Relaxed structures from a DFT study of O on F's site next to a vacancy of Ca in CaF2 (Fm-3m)

They can include metastable forms and reference structures, such as a clean host or a free molecule. Learned potentials proposed many of the starting structures, and made any amorphous part.

A periodic cell (Ca39F79O, charge -2, net moment 1 μB), relaxed in HSE06:
119
Lattice="-5.4676 8.2014 8.2014 -8.2014 8.2014 -5.4676 -8.2014 -5.4676 8.2014" pbc="T T T"
F -6.91 6.854 -4.106
F -6.834 4.104 -1.372
F -4.104 4.096 -1.366
F -9.55 6.845 -1.38
F -6.828 6.828 -1.364
F -9.551 9.568 -1.367
Ca -8.227 2.728 0.03
Ca -2.733 2.74 -0.01
Ca -10.895 5.436 0.029
Ca -5.462 5.462 0.003
Ca -8.19 8.187 0.002
Ca -10.912 10.947 0.008
F -9.393 4.241 1.209
O -12.39 4.193 1.289
F -6.761 1.367 1.368
F -4.075 1.359 1.358
F -1.391 1.375 1.372
F -6.747 4.08 1.369
F -4.054 4.1 1.365
F -6.828 6.816 1.368
F -12.309 6.905 1.356
F -9.569 6.891 1.37
F -12.3 9.607 1.359
F -9.562 9.562 1.359
F -12.3 12.315 1.359
Ca -8.233 0.029 2.732
Ca -2.732 -0.007 2.738
Ca -5.437 2.728 2.731
Ca -8.233 5.418 2.734
Ca -10.943 8.213 2.725
Ca -13.671 10.955 2.713
Ca -13.648 5.446 2.775
F -6.833 -1.374 4.109
F -4.096 -1.361 4.092
F -6.758 1.367 4.081
F -4.057 1.365 4.102
F -15.112 4.1 4.103
F -6.76 4.082 4.086
F -4.061 4.095 4.101
F -6.841 6.816 4.108
F -15.043 6.853 4.118
F -12.3 6.913 4.095
F -9.583 6.887 4.086
F -15.033 9.58 4.06
F -12.311 9.61 4.093
F -9.579 9.566 4.105
F -15.038 12.312 4.059
F -12.307 12.318 4.097
F -15.077 15.035 4.096
F -9.416 1.209 4.241
F -9.421 4.242 4.244
F -12.455 1.223 4.257
F -12.461 4.254 4.275
Ca -10.935 0.038 5.428
Ca -13.636 2.731 5.441
Ca -8.238 2.728 5.419
Ca -10.938 5.427 5.431
Ca -5.464 0.002 5.464
Ca -16.391 5.471 5.476
Ca -5.472 5.461 5.467
Ca -13.671 8.212 5.467
Ca -8.227 8.185 5.458
Ca -16.405 10.943 5.454
Ca -10.941 10.95 5.463
Ca -13.667 13.673 5.457
F -6.909 -4.09 6.84
F -9.568 -1.369 6.837
F -6.839 -1.359 6.837
F -6.829 1.371 6.817
F -15.034 4.103 6.844
F -6.84 4.107 6.818
F -17.753 6.834 6.836
F -15.027 6.836 6.842
F -12.31 6.833 6.834
F -9.585 6.834 6.833
F -6.875 6.833 6.831
F -17.759 9.576 6.776
F -15.043 9.581 6.762
F -12.302 9.566 6.826
F -9.585 9.568 6.833
F -17.779 12.31 6.784
F -15.039 12.301 6.754
F -12.292 1.368 6.909
F -9.573 1.373 6.889
F -12.296 4.089 6.917
F -9.58 4.088 6.89
Ca -8.197 0.006 8.185
Ca -10.937 2.73 8.22
Ca -13.667 5.461 8.209
Ca -8.224 5.461 8.186
Ca -16.392 8.237 8.244
Ca -10.95 8.197 8.199
Ca -5.492 8.208 8.199
Ca -19.111 10.899 8.24
F -17.916 9.404 9.426
F -14.875 9.412 9.415
F -9.553 -1.369 9.566
F -12.299 1.357 9.607
F -9.563 1.36 9.568
F -15.029 4.057 9.576
F -12.307 4.092 9.613
F -9.573 4.107 9.571
F -17.757 6.77 9.581
F -15.041 6.758 9.581
F -12.303 6.826 9.568
F -9.584 6.834 9.566
F -20.583 9.577 9.58
Ca -10.912 0.001 10.946
Ca -16.401 5.446 10.939
Ca -19.101 8.244 10.941
Ca -13.67 2.711 10.955
Ca -10.942 5.464 10.954
F -12.307 1.343 12.309
F -15.043 4.058 12.31
F -12.314 4.09 12.317
F -17.764 6.776 12.297
F -15.043 6.758 12.298
Ca -13.673 5.463 13.672
F -15.079 4.1 15.032

A periodic cell (Ca39F79O, charge -2, net moment 1 μB), relaxed in DD-r2SCAN (45.6% exact exchange):
119
Lattice="-5.4035 8.1053 8.1053 -8.1053 8.1053 -5.4035 -8.1053 -5.4035 8.1053" pbc="T T T"
F -6.828 6.773 -4.057
F -6.755 4.059 -1.355
F -9.441 6.767 -1.363
F -9.444 9.458 -1.35
F -4.056 4.051 -1.349
F -6.751 6.75 -1.347
Ca -8.129 2.699 0.028
Ca -2.703 2.71 -0.009
Ca -10.769 5.379 0.026
Ca -5.4 5.401 0.004
Ca -8.096 8.094 0.003
Ca -10.787 10.82 0.009
F -9.281 4.198 1.194
F -4.029 1.345 1.343
O -12.232 4.132 1.288
F -12.167 6.821 1.341
F -12.158 9.492 1.344
F -9.452 9.452 1.344
F -12.157 12.17 1.345
F -6.684 1.353 1.354
F -1.376 1.361 1.357
F -6.671 4.037 1.355
F -4.011 4.055 1.351
F -6.749 6.741 1.354
F -9.458 6.814 1.355
Ca -8.136 0.029 2.701
Ca -2.702 -0.004 2.706
Ca -5.375 2.699 2.701
Ca -13.494 5.387 2.742
Ca -8.135 5.362 2.703
Ca -10.816 8.118 2.694
Ca -13.513 10.827 2.683
F -4.049 -1.343 4.046
F -6.682 1.354 4.037
F -6.684 4.039 4.041
F -12.158 6.833 4.049
F -9.472 6.808 4.041
F -14.858 9.47 4.017
F -12.168 9.497 4.046
F -14.864 12.17 4.015
F -12.165 12.173 4.049
F -14.899 14.861 4.048
F -6.755 -1.355 4.061
F -4.013 1.352 4.055
F -14.937 4.054 4.055
F -4.018 4.05 4.054
F -6.762 6.742 4.061
F -14.871 6.774 4.069
F -9.468 9.456 4.058
F -12.31 1.211 4.206
F -9.308 1.199 4.193
F -12.321 4.209 4.229
F -9.314 4.196 4.195
Ca -8.111 -2.703 5.406
Ca -10.809 0.037 5.368
Ca -5.403 0.004 5.401
Ca -13.482 2.701 5.381
Ca -8.141 2.7 5.36
Ca -16.202 5.409 5.412
Ca -10.812 5.369 5.372
Ca -5.41 5.399 5.404
Ca -13.512 8.118 5.404
Ca -8.13 8.093 5.396
Ca -16.214 10.817 5.392
Ca -10.814 10.823 5.4
Ca -13.509 13.514 5.394
F -6.751 1.357 6.741
F -6.762 4.06 6.742
F -17.553 9.465 6.697
F -14.867 9.47 6.686
F -12.157 9.457 6.748
F -17.572 12.168 6.708
F -14.863 12.159 6.677
F -6.826 -4.041 6.758
F -9.458 -1.351 6.757
F -6.76 -1.343 6.757
F -12.151 1.354 6.827
F -9.463 1.359 6.81
F -12.154 4.045 6.836
F -9.469 4.044 6.81
F -14.861 4.056 6.764
F -17.548 6.755 6.756
F -14.853 6.757 6.761
F -12.167 6.756 6.756
F -9.473 6.757 6.756
F -6.793 6.755 6.752
F -9.472 9.459 6.754
Ca -8.103 0.008 8.091
Ca -10.811 2.7 8.125
Ca -13.508 5.4 8.114
Ca -8.128 5.4 8.092
Ca -16.202 8.139 8.144
Ca -10.821 8.103 8.104
Ca -5.429 8.113 8.103
Ca -18.892 10.773 8.14
F -17.711 9.291 9.312
F -14.703 9.307 9.306
F -9.444 -1.351 9.454
F -12.156 1.344 9.492
F -9.452 1.346 9.456
F -14.854 4.015 9.464
F -12.165 4.047 9.499
F -9.463 4.062 9.461
F -17.551 6.692 9.469
F -14.865 6.684 9.468
F -12.159 6.749 9.458
F -9.471 6.756 9.457
F -20.343 9.465 9.467
Ca -10.787 0.003 10.817
Ca -13.512 2.683 10.826
Ca -16.21 5.385 10.812
Ca -10.815 5.403 10.825
Ca -18.882 8.145 10.813
F -12.164 1.331 12.164
F -14.867 4.016 12.166
F -12.17 4.044 12.171
F -17.558 6.7 12.155
F -14.867 6.684 12.155
F -14.901 4.054 14.856

A periodic cell (Ca39F79O, charge -2, net moment 1 μB), relaxed in r2SCAN:
119
Lattice="-5.4383 8.1575 8.1575 -8.1575 8.1575 -5.4383 -8.1575 -5.4383 8.1575" pbc="T T T"
F -6.87 6.817 -4.083
F -6.8 4.085 -1.363
F -4.083 4.077 -1.358
F -9.501 6.81 -1.371
F -6.793 6.794 -1.357
F -9.504 9.519 -1.359
Ca -8.185 2.716 0.032
Ca -2.72 2.728 -0.009
Ca -10.84 5.408 0.031
Ca -5.435 5.436 0.004
Ca -8.147 8.146 0.002
Ca -10.857 10.89 0.009
F -9.354 4.212 1.214
O -12.308 4.155 1.299
F -12.247 6.86 1.348
F -6.73 1.362 1.362
F -4.056 1.354 1.351
F -1.384 1.37 1.366
F -6.718 4.063 1.363
F -4.038 4.081 1.359
F -6.793 6.783 1.362
F -9.519 6.855 1.364
F -9.513 9.513 1.352
F -12.236 9.552 1.352
F -12.235 12.249 1.353
Ca -8.192 0.033 2.719
Ca -2.719 -0.005 2.724
Ca -5.411 2.716 2.717
Ca -8.191 5.393 2.721
Ca -10.886 8.169 2.711
Ca -13.6 10.897 2.7
Ca -13.575 5.417 2.758
F -14.954 9.531 4.043
F -14.96 12.248 4.042
F -6.799 -1.362 4.087
F -4.076 -1.352 4.072
F -6.729 1.363 4.062
F -4.04 1.361 4.081
F -15.029 4.079 4.081
F -6.73 4.065 4.066
F -4.044 4.076 4.08
F -14.965 6.818 4.096
F -9.533 6.849 4.066
F -6.806 6.784 4.087
F -12.235 6.873 4.074
F -9.53 9.517 4.084
F -12.246 9.557 4.072
F -12.243 12.252 4.076
F -14.994 14.957 4.074
F -12.38 1.227 4.225
F -9.377 1.215 4.212
F -12.386 4.223 4.242
F -9.381 4.214 4.214
Ca -8.162 -2.72 5.44
Ca -10.878 0.04 5.4
Ca -5.438 0.004 5.435
Ca -13.564 2.719 5.412
Ca -8.196 2.716 5.392
Ca -16.305 5.444 5.447
Ca -10.881 5.4 5.403
Ca -5.444 5.434 5.439
Ca -8.183 8.144 5.431
Ca -13.599 8.169 5.439
Ca -16.318 10.887 5.428
Ca -10.884 10.893 5.435
Ca -13.595 13.602 5.43
F -17.665 9.527 6.744
F -14.963 9.531 6.731
F -14.959 12.237 6.724
F -6.865 -4.065 6.801
F -9.519 -1.359 6.8
F -6.804 -1.351 6.801
F -6.794 1.366 6.783
F -14.955 4.083 6.807
F -6.806 4.087 6.785
F -17.661 6.8 6.8
F -14.949 6.802 6.806
F -12.245 6.798 6.798
F -9.534 6.799 6.798
F -6.836 6.799 6.796
F -12.237 9.517 6.791
F -9.532 9.52 6.797
F -17.688 12.248 6.756
F -12.228 1.363 6.868
F -9.523 1.368 6.851
F -12.232 4.071 6.875
F -9.53 4.069 6.852
Ca -8.154 0.007 8.143
Ca -8.18 5.434 8.144
Ca -10.881 2.718 8.177
Ca -13.595 5.435 8.165
Ca -16.306 8.196 8.2
Ca -10.892 8.155 8.155
Ca -5.462 8.166 8.155
Ca -19.009 10.844 8.198
F -17.813 9.365 9.385
F -14.806 9.375 9.375
F -9.505 -1.359 9.515
F -9.513 1.355 9.518
F -14.95 4.041 9.525
F -9.524 4.089 9.523
F -17.664 6.74 9.531
F -14.962 6.729 9.529
F -12.239 6.793 9.518
F -9.533 6.8 9.517
F -20.47 9.526 9.529
F -12.235 1.352 9.553
F -12.243 4.073 9.558
Ca -10.857 0.003 10.888
Ca -13.598 2.699 10.897
Ca -16.315 5.42 10.881
Ca -10.886 5.439 10.895
Ca -19 8.201 10.883
F -12.242 1.339 12.243
F -14.963 4.042 12.245
F -12.249 4.071 12.249
F -17.671 6.745 12.232
F -14.964 6.73 12.233
F -14.995 4.08 14.952
